Relaxed structures: Pnma Ru2Si(001) on I4/mcm Zr2Si(101)

4 cells of Ru2Si(001) on 3 of Zr2Si(101), with [1-10] along [010]; the film is strained by +0.8% and −1.0% in the plane and +0.2% along its normal. The learned potential PET-MAD placed the film on the substrate, for up to three pairs of terminations. DFT then relaxed up to 6 Å on each side of the interface, with the rest of the substrate held and the rest of the film rigid, and the same atoms of each slab alone.

The interface (64 Ru, 50 Si and 36 Zr atoms), relaxed in r2SCAN+rVV10:
150
Lattice="-4.076 5.2154 0 -7.9719 -10.4308 0 0 0 40.32" pbc="T T F"
Zr -7.577 -7.269 7.309
Zr -6.278 -2.054 7.309
Zr -4.979 3.161 7.309
Si -11.626 -4.83 7.521
Si -6.252 -4.83 7.521
Si -4.953 0.385 7.521
Zr -8.925 -4.138 8.006
Zr -3.551 -4.138 8.006
Zr -2.252 1.077 8.006
Zr -10.18 -6.648 9.211
Zr -8.881 -1.433 9.211
Zr -3.507 -1.433 9.211
Si -7.495 -5.85 9.628
Si -6.197 -0.635 9.628
Si -0.822 -0.635 9.628
Zr -7.392 -8.639 9.988
Zr -6.093 -3.423 9.988
Zr -4.795 1.792 9.988
Zr -8.894 -4.087 11.303
Zr -3.52 -4.087 11.303
Zr -2.221 1.128 11.303
Si -8.8 -6.875 11.683
Si -7.501 -1.66 11.683
Si -2.127 -1.66 11.683
Zr -6.114 -6.1 12.069
Zr -4.815 -0.885 12.069
Zr -3.517 4.331 12.069
Zr -4.79 1.753 13.344
Zr -7.419 -8.666 13.393
Zr -6.123 -3.458 13.352
Si -3.419 -2.693 13.708
Si -8.833 -2.651 13.756
Si -2.109 2.543 13.764
Zr -7.404 -0.267 14.13
Zr -2.007 -0.26 14.107
Zr -8.734 -5.446 14.154
Zr -4.811 -0.914 15.36
Zr -6.204 -6.098 15.491
Zr -3.531 4.301 15.461
Si -4.723 -3.732 15.75
Si -3.397 1.498 15.803
Si -10.167 -3.651 15.856
Zr -6.053 2.219 16.1
Zr -7.45 -2.876 16.161
Zr -8.758 -8.078 16.256
Zr -2.043 -0.281 17.404
Zr -8.797 -5.203 17.716
Zr -7.509 -0.23 17.669
Si -4.685 0.376 17.8
Si -11.503 -4.828 17.906
Si -6.141 -4.68 17.881
Zr -4.302 -2.376 18.085
Zr -6.426 -7.512 18.372
Zr -3.38 2.827 18.383
Ru -7.201 -2.605 18.852
Ru -5.996 2.021 18.895
Ru -0.992 1.145 19.633
Si -8.969 -6.923 19.851
Si -1.556 -1.115 19.95
Ru -5.199 -4.117 20.004
Ru -3.772 0.219 20.025
Si -8.787 -1.341 20.122
Ru -10.58 -5.106 20.221
Ru -7.604 -5.021 20.225
Si -5.354 -1.628 20.283
Ru -6.842 0.158 20.698
Ru -6.91 -7.599 21.062
Ru -3.138 -2.385 21.131
Ru -3.026 2.736 21.053
Ru -7.119 -2.57 21.578
Si -9.136 -3.775 21.807
Si -5.053 1.717 21.847
Si -8.967 -8.727 22.082
Ru -0.866 -0.718 22.122
Ru -8.997 -6.123 22.26
Ru -4.941 -5.855 22.291
Si -4.99 -3.504 22.318
Ru -5.002 -0.721 22.412
Ru -11.004 -4.224 23.219
Ru -3.038 0.965 23.208
Ru -6.975 1.121 23.244
Ru -7.041 -4.417 23.344
Si -6.928 -6.826 23.429
Si -2.841 -1.431 23.442
Si -3.042 3.779 23.456
Si -7.068 -1.231 23.616
Ru -8.985 -2.589 24.288
Ru -4.975 2.658 24.311
Ru -8.973 -7.798 24.361
Ru -4.997 -2.522 24.411
Ru -8.994 -5.176 24.881
Ru -4.963 -5.176 24.881
Ru -5.008 0.04 24.881
Ru -0.977 0.04 24.881
Si -11.018 -4.067 25.737
Si -6.987 -4.067 25.737
Si -7.032 1.148 25.737
Si -3.001 1.148 25.737
Ru -6.963 -6.838 25.966
Ru -7.008 -1.623 25.966
Ru -2.977 -1.623 25.966
Ru -3.022 3.593 25.966
Ru -8.964 -8.586 26.945
Ru -9.009 -3.371 26.945
Ru -4.978 -3.371 26.945
Ru -5.023 1.844 26.945
Si -8.986 -6.142 27.173
Si -4.955 -6.142 27.173
Si -4.999 -0.926 27.173
Si -0.969 -0.926 27.173
Ru -11.01 -5.033 28.03
Ru -6.979 -5.033 28.03
Ru -7.024 0.182 28.03
Ru -2.993 0.182 28.03
Ru -6.956 -7.636 28.549
Ru -7.001 -2.421 28.549
Ru -2.97 -2.421 28.549
Ru -3.015 2.794 28.549
Si -8.961 -8.747 29.438
Si -9.006 -3.532 29.438
Si -4.975 -3.532 29.438
Si -5.02 1.684 29.438
Ru -8.986 -5.982 29.724
Ru -4.955 -5.982 29.724
Ru -5 -0.766 29.724
Ru -0.97 -0.766 29.724
Ru -11.016 -4.236 30.606
Ru -6.985 -4.236 30.606
Ru -7.03 0.979 30.606
Ru -2.999 0.979 30.606
Si -6.966 -6.737 30.774
Si -7.011 -1.522 30.774
Si -2.98 -1.522 30.774
Si -3.025 3.693 30.774
Ru -8.971 -7.86 31.794
Ru -9.016 -2.645 31.794
Ru -4.985 -2.645 31.794
Ru -5.03 2.571 31.794
Ru -8.99 -5.179 32.283
Ru -4.959 -5.179 32.283
Ru -5.004 0.037 32.283
Ru -0.973 0.037 32.283
Si -6.955 -8.787 32.952
Ru -10.998 -6.319 33.049
Ru -6.967 -6.319 33.049
Si -7 -3.571 32.952
Si -2.969 -3.571 32.952
Ru -7.012 -1.104 33.049
Ru -2.982 -1.103 33.049
Si -3.014 1.644 32.952

The strained slab of Pnma Ru2Si(001) alone (64 Ru and 32 Si atoms), relaxed in r2SCAN+rVV10:
96
Lattice="-4.076 5.2154 0 -7.9719 -10.4308 0 0 0 26.88" pbc="T T F"
Ru -8.99 -9.037 6.809
Ru -9.035 -3.822 6.809
Ru -5.005 -3.822 6.809
Ru -5.049 1.394 6.809
Si -9.008 -6.556 6.93
Si -9.053 -1.34 6.93
Si -5.022 -1.34 6.93
Si -5.067 3.875 6.93
Ru -11.038 -5.055 7.646
Ru -7.007 -5.055 7.646
Ru -7.052 0.16 7.646
Ru -3.021 0.16 7.646
Ru -6.989 -7.56 8.092
Ru -7.034 -2.345 8.092
Ru -3.003 -2.345 8.092
Ru -3.048 2.871 8.092
Si -8.994 -8.629 9.103
Si -9.039 -3.414 9.103
Si -5.008 -3.414 9.103
Si -5.053 1.802 9.103
Ru -9.017 -5.915 9.27
Ru -4.986 -5.915 9.27
Ru -5.031 -0.699 9.27
Ru -1 -0.699 9.27
Ru -11.048 -4.193 10.16
Ru -7.017 -4.193 10.16
Ru -7.062 1.022 10.16
Ru -3.031 1.022 10.16
Si -6.995 -6.646 10.438
Si -7.04 -1.431 10.438
Si -3.009 -1.431 10.438
Si -3.054 3.784 10.438
Ru -9.003 -7.727 11.34
Ru -9.048 -2.511 11.34
Ru -5.017 -2.511 11.34
Ru -5.062 2.704 11.34
Ru -9.024 -5.119 11.865
Ru -4.993 -5.119 11.865
Ru -5.038 0.097 11.865
Ru -1.008 0.097 11.865
Si -11.048 -4.01 12.722
Si -7.017 -4.01 12.722
Si -7.062 1.205 12.722
Si -3.031 1.205 12.722
Ru -6.993 -6.782 12.95
Ru -7.038 -1.566 12.95
Ru -3.007 -1.566 12.95
Ru -3.053 3.649 12.95
Ru -8.994 -8.53 13.929
Ru -9.039 -3.314 13.929
Ru -5.008 -3.314 13.929
Ru -5.053 1.901 13.929
Si -9.016 -6.085 14.158
Si -4.985 -6.085 14.158
Si -5.03 -0.87 14.158
Si -0.999 -0.87 14.158
Ru -11.04 -4.976 15.014
Ru -7.009 -4.976 15.014
Ru -7.054 0.239 15.014
Ru -3.023 0.239 15.014
Ru -6.986 -7.58 15.533
Ru -7.031 -2.364 15.533
Ru -3 -2.364 15.533
Ru -3.046 2.851 15.533
Si -8.991 -8.69 16.423
Si -9.036 -3.475 16.423
Si -5.005 -3.475 16.423
Si -5.05 1.74 16.423
Ru -9.017 -5.925 16.709
Ru -4.986 -5.925 16.709
Ru -5.031 -0.709 16.709
Ru -1 -0.709 16.709
Ru -11.046 -4.179 17.591
Ru -7.015 -4.179 17.591
Ru -7.06 1.036 17.591
Ru -3.029 1.036 17.591
Si -6.996 -6.681 17.759
Si -7.041 -1.465 17.759
Si -3.01 -1.465 17.759
Si -3.055 3.75 17.759
Ru -9.001 -7.803 18.778
Ru -9.046 -2.588 18.778
Ru -5.015 -2.588 18.778
Ru -5.06 2.627 18.778
Ru -9.02 -5.122 19.268
Ru -4.989 -5.122 19.268
Ru -5.034 0.094 19.268
Ru -1.003 0.093 19.268
Si -6.985 -8.73 19.936
Si -7.03 -3.515 19.936
Si -2.999 -3.515 19.936
Si -3.044 1.701 19.936
Ru -11.028 -6.262 20.034
Ru -6.997 -6.262 20.034
Ru -7.043 -1.047 20.034
Ru -3.012 -1.047 20.034
